Relaxed crystal structures

LaSiBr (P-3m1), relaxed in r2SCAN+rVV10:
{"group": "P-3m1", "cell": {"a": 4.153, "c": 11.052}, "sites": [["La", "2c", 0, 0, 0.1877], ["Si", "2d", "1/3", "2/3", 0.0065], ["Br", "2d", "1/3", "2/3", 0.6381]]}

YAlCl (P-3m1), relaxed in r2SCAN+rVV10:
{"group": "P-3m1", "cell": {"a": 4.143, "c": 10.053}, "sites": [["Y", "2c", 0, 0, 0.2096], ["Al", "2d", "1/3", "2/3", 0.0259], ["Cl", "2d", "1/3", "2/3", 0.6387]]}

LuGaCl (P-3m1), relaxed in r2SCAN+rVV10:
{"group": "P-3m1", "cell": {"a": 3.959, "c": 10.026}, "sites": [["Lu", "2c", 0, 0, 0.2017], ["Ga", "2d", "1/3", "2/3", 0.0381], ["Cl", "2d", "1/3", "2/3", 0.643]]}

LaSiBr (P-3m1), relaxed in r2SCAN+D4:
{"group": "P-3m1", "cell": {"a": 4.159, "c": 11.168}, "sites": [["La", "2c", 0, 0, 0.1856], ["Si", "2d", "1/3", "2/3", 0.0065], ["Br", "2d", "1/3", "2/3", 0.6419]]}

YGeBr (P-3m1), relaxed in r2SCAN+D4:
{"group": "P-3m1", "cell": {"a": 4.218, "c": 10.405}, "sites": [["Y", "2c", 0, 0, 0.182], ["Ge", "2d", "1/3", "2/3", 0.0176], ["Br", "2d", "1/3", "2/3", 0.6511]]}
